Relaxed structures from a DFT study of the etch step (*N)3SiF + HF(g) → (*N)2SiF2 + *NH (HF breaking the Si-N back bond) on amorphous Si3N4 with 4.3 NH2 and 4.3 NH per nm²

They can include metastable forms, forms that only their symmetry keeps from distorting, and reference structures, such as a clean host or a free molecule. Many lattices were held, and may come from another functional. Learned potentials proposed many of the starting structures, and made any amorphous part.

A slab (2 F, 27 H, 45 N and 31 Si atoms), relaxed in r2SCAN+rVV10 with the first 39 atoms held:
105
Lattice="10.7284 0 0 0.5929 10.8538 0 0 0 22.5" pbc="T T F"
H 2.188 4.547 6
H 5.754 2.33 6.18
H 10.494 4.261 6.169
H 3.997 7.335 6.398
H 6.981 8.052 6.418
H 3.483 2.948 6.589
H 6.258 10.457 6.727
H 5.228 4.859 6.786
Si 1.007 4.577 6.898
H 1.956 8.568 7.009
H 10.335 1.802 7.179
N 3.734 6.919 7.282
Si 5.192 1.868 7.478
N 3.711 2.662 7.536
N 8.811 6.255 7.483
H 2.967 10.382 7.474
N 5.474 0.144 7.553
H 8.732 0.884 7.606
H 11.187 8.916 7.608
N 0.959 6.191 7.706
Si 7.428 7.49 7.714
N 8.138 0.096 7.828
Si 4.791 5.75 7.882
Si 2.231 7.385 7.867
N 10.335 8.554 8.019
N 1.193 3.546 8.275
Si 10.277 6.88 8.401
N 3.258 10.443 8.433
Si 10.619 2.415 8.501
N 6.178 6.616 8.522
Si 6.697 0.455 8.707
N 6.376 2.136 8.839
Si 2.889 3.427 8.774
Si 9.291 9.658 8.783
Si 8.696 4.95 8.914
N 7.897 8.588 8.904
N 9.094 3.269 8.985
N 3.942 4.813 9.137
N 2.371 7.853 9.543
Si 2.259 0.796 9.612
N 0.538 1.137 9.552
Si 3.475 9.262 9.638
N 9.79 5.98 9.787
Si 7.496 3.03 9.852
N 7.277 4.75 9.902
N 3.075 2.261 9.997
N 4.974 8.64 9.99
Si 6.622 8.93 10.007
Si 6.402 6.201 10.218
N 7.097 10.533 10.337
N 9.645 10.525 10.298
Si 3.927 5.071 10.827
N 3.397 10.562 10.816
Si 10.524 0.264 10.88
Si 2.013 7.056 11.111
N 4.99 6.275 11.225
N 6.925 7.642 11.152
N 2.311 5.327 11.287
Si 10.046 5.742 11.441
N 7.794 2.459 11.472
Si 8.426 10.297 11.484
Si 3.661 2.44 11.621
N 4.654 3.773 11.6
Si 4.793 7.948 11.635
N 0.956 9.668 11.589
N 10.52 4.106 11.777
N 0.424 7.023 11.764
N 3.074 8.015 12.145
N 4.731 1.246 12.236
N 10.484 1.345 12.253
Si 9.444 2.769 12.279
N 8.97 8.803 12.271
Si 4.336 10.704 12.283
Si 1.435 4.243 12.384
Si 10.633 8.54 12.356
Si 6.451 1.728 12.548
H 5.113 3.996 12.482
N 8.755 6.038 12.524
N 2.222 2.696 12.578
Si 7.892 7.489 12.564
N 5.221 9.288 12.697
Si 2.136 9.36 12.815
N 7.266 0.25 12.87
H 6.183 9.579 12.869
H 8.456 5.265 13.11
Si 1.267 1.395 13.201
N 2.894 10.832 13.32
H 7.757 0.063 13.743
N 6.254 2.825 13.836
N 9.105 3.179 13.93
N 0.818 8.81 13.862
N 1.313 4.839 13.998
N 6.983 7.418 14.001
H 1.045 5.806 14.119
H 7.069 3.316 14.186
H 9.91 3.668 14.325
H 6.267 8.078 14.264
H 8.93 2.378 14.532
H 5.565 2.622 14.546
H 2.056 4.596 14.639
H 0.949 8.089 14.562
H 10.6 9.928 14.585
F 0.835 1.759 14.688
H 7.414 6.992 14.809
F 9.918 10.527 14.961

A slab (2 F, 27 H, 45 N and 31 Si atoms), relaxed in r2SCAN+rVV10 with the first 39 atoms held:
105
Lattice="10.7284 0 0 0.5929 10.8538 0 0 0 22.5" pbc="T T F"
H 2.188 4.547 6
H 5.754 2.33 6.18
H 10.494 4.261 6.169
H 3.997 7.335 6.398
H 6.981 8.052 6.418
H 3.483 2.948 6.589
H 6.258 10.457 6.727
H 5.228 4.859 6.786
Si 1.007 4.577 6.898
H 1.956 8.568 7.009
H 10.335 1.802 7.179
N 3.734 6.919 7.282
Si 5.192 1.868 7.478
N 3.711 2.662 7.536
N 8.811 6.255 7.483
H 2.967 10.382 7.474
N 5.474 0.144 7.553
H 8.732 0.884 7.606
H 11.187 8.916 7.608
N 0.959 6.191 7.706
Si 7.428 7.49 7.714
N 8.138 0.096 7.828
Si 4.791 5.75 7.882
Si 2.231 7.385 7.867
N 10.335 8.554 8.019
N 1.193 3.546 8.275
Si 10.277 6.88 8.401
N 3.258 10.443 8.433
Si 10.619 2.415 8.501
N 6.178 6.616 8.522
Si 6.697 0.455 8.707
N 6.376 2.136 8.839
Si 2.889 3.427 8.774
Si 9.291 9.658 8.783
Si 8.696 4.95 8.914
N 7.897 8.588 8.904
N 9.094 3.269 8.985
N 3.942 4.813 9.137
N 2.371 7.853 9.543
Si 2.258 0.797 9.612
N 0.537 1.129 9.551
Si 3.483 9.26 9.63
Si 7.498 3.03 9.84
N 9.796 5.97 9.784
N 7.273 4.74 9.888
N 3.071 2.262 10
N 4.98 8.637 10.006
Si 6.642 8.916 10.041
Si 6.427 6.2 10.216
N 7.103 10.53 10.344
N 9.644 10.51 10.317
Si 3.921 5.096 10.826
N 3.409 10.561 10.814
Si 10.526 0.254 10.885
Si 1.962 7.063 11.105
N 7.038 7.589 11.099
N 5.012 6.286 11.241
N 2.295 5.34 11.276
Si 10.026 5.744 11.44
N 7.797 2.464 11.462
Si 8.423 10.331 11.515
Si 3.66 2.455 11.62
N 4.636 3.798 11.605
Si 4.71 7.943 11.618
N 0.968 9.674 11.609
N 10.519 4.112 11.787
N 11.106 7.046 11.765
N 3.039 7.988 12.143
N 4.749 1.273 12.221
N 10.497 1.351 12.248
Si 4.401 10.708 12.234
Si 9.444 2.772 12.278
Si 1.434 4.254 12.383
Si 10.633 8.571 12.431
N 8.956 8.857 12.38
H 5.099 4.006 12.489
N 8.708 6.007 12.497
Si 6.462 1.778 12.55
N 2.223 2.703 12.583
Si 7.914 7.502 12.554
N 5.265 9.281 12.587
Si 2.145 9.351 12.835
N 7.39 0.387 12.896
Si 1.272 1.395 13.186
H 8.605 5.338 13.253
N 2.95 10.832 13.327
H 5.671 9.124 13.504
H 7.877 10.692 13.738
N 6.213 2.889 13.828
N 9.105 3.18 13.93
N 0.866 8.81 13.872
N 1.335 4.861 13.995
N 7.038 7.605 14.037
H 1.124 5.845 14.104
H 7.036 3.343 14.21
H 9.92 3.634 14.344
H 6.538 6.786 14.363
H 8.874 2.385 14.518
H 5.547 2.61 14.539
H 2.072 4.589 14.632
H 3.271 0.058 14.735
F 0.841 1.711 14.688
H 0.95 8.188 14.663
H 7.507 8.047 14.817
F 4.024 0.1 15.342

A slab (2 F, 27 H, 45 N and 31 Si atoms), relaxed in r2SCAN+rVV10 with the first 39 atoms held:
105
Lattice="10.7284 0 0 0.5929 10.8538 0 0 0 22.5" pbc="T T F"
H 2.188 4.547 6
H 5.754 2.33 6.18
H 10.494 4.261 6.169
H 3.997 7.335 6.398
H 6.981 8.052 6.418
H 3.483 2.948 6.589
H 6.258 10.457 6.727
H 5.228 4.859 6.786
Si 1.007 4.577 6.898
H 1.956 8.568 7.009
H 10.335 1.802 7.179
N 3.734 6.919 7.282
Si 5.192 1.868 7.478
N 3.711 2.662 7.536
N 8.811 6.255 7.483
H 2.967 10.382 7.474
N 5.474 0.144 7.553
H 8.732 0.884 7.606
H 11.187 8.916 7.608
N 0.959 6.191 7.706
Si 7.428 7.49 7.714
N 8.138 0.096 7.828
Si 4.791 5.75 7.882
Si 2.231 7.385 7.867
N 10.335 8.554 8.019
N 1.193 3.546 8.275
Si 10.277 6.88 8.401
N 3.258 10.443 8.433
Si 10.619 2.415 8.501
N 6.178 6.616 8.522
Si 6.697 0.455 8.707
N 6.376 2.136 8.839
Si 2.889 3.427 8.774
Si 9.291 9.658 8.783
Si 8.696 4.95 8.914
N 7.897 8.588 8.904
N 9.094 3.269 8.985
N 3.942 4.813 9.137
N 2.371 7.853 9.543
Si 2.267 0.794 9.618
N 0.545 1.136 9.552
Si 3.489 9.259 9.628
Si 7.498 3.031 9.845
N 9.794 5.973 9.785
N 7.273 4.743 9.889
N 3.079 2.261 10.001
N 4.979 8.621 9.999
Si 6.636 8.917 10.039
Si 6.422 6.201 10.218
N 7.098 10.532 10.345
N 9.642 10.527 10.303
Si 3.931 5.082 10.827
N 3.428 10.555 10.813
Si 10.522 0.268 10.877
Si 1.98 7.045 11.097
N 7.019 7.596 11.114
N 5.009 6.28 11.247
N 2.306 5.325 11.277
Si 10.027 5.731 11.437
N 7.798 2.473 11.467
Si 8.422 10.321 11.502
Si 3.667 2.447 11.624
N 4.651 3.785 11.603
Si 4.713 7.94 11.624
N 0.966 9.675 11.579
N 10.521 4.105 11.786
N 0.399 7.022 11.763
N 3.03 7.984 12.144
N 4.748 1.266 12.245
N 10.493 1.345 12.254
Si 9.444 2.768 12.281
N 8.985 8.841 12.312
Si 4.384 10.706 12.271
Si 1.438 4.244 12.382
Si 10.643 8.553 12.354
H 5.126 3.996 12.479
N 8.709 6.005 12.494
Si 7.934 7.51 12.547
Si 6.469 1.752 12.555
N 2.228 2.701 12.583
N 5.233 9.27 12.61
Si 2.149 9.372 12.801
N 7.332 0.316 12.884
Si 1.28 1.391 13.196
H 8.615 5.346 13.261
N 2.922 10.835 13.308
H 5.855 9.153 13.404
H 7.741 0.051 13.774
N 6.254 2.868 13.833
N 9.117 3.168 13.94
N 0.834 8.82 13.857
N 1.327 4.85 13.995
H 1.096 5.828 14.108
N 7.134 7.705 14.058
H 7.084 3.326 14.195
H 9.934 3.634 14.335
H 8.932 2.362 14.532
H 5.577 2.64 14.547
H 6.643 6.93 14.482
H 0.98 8.083 14.538
H 2.061 4.585 14.637
H 10.556 9.83 14.636
F 0.84 1.737 14.687
H 7.649 8.226 14.758
F 9.815 10.311 15.074
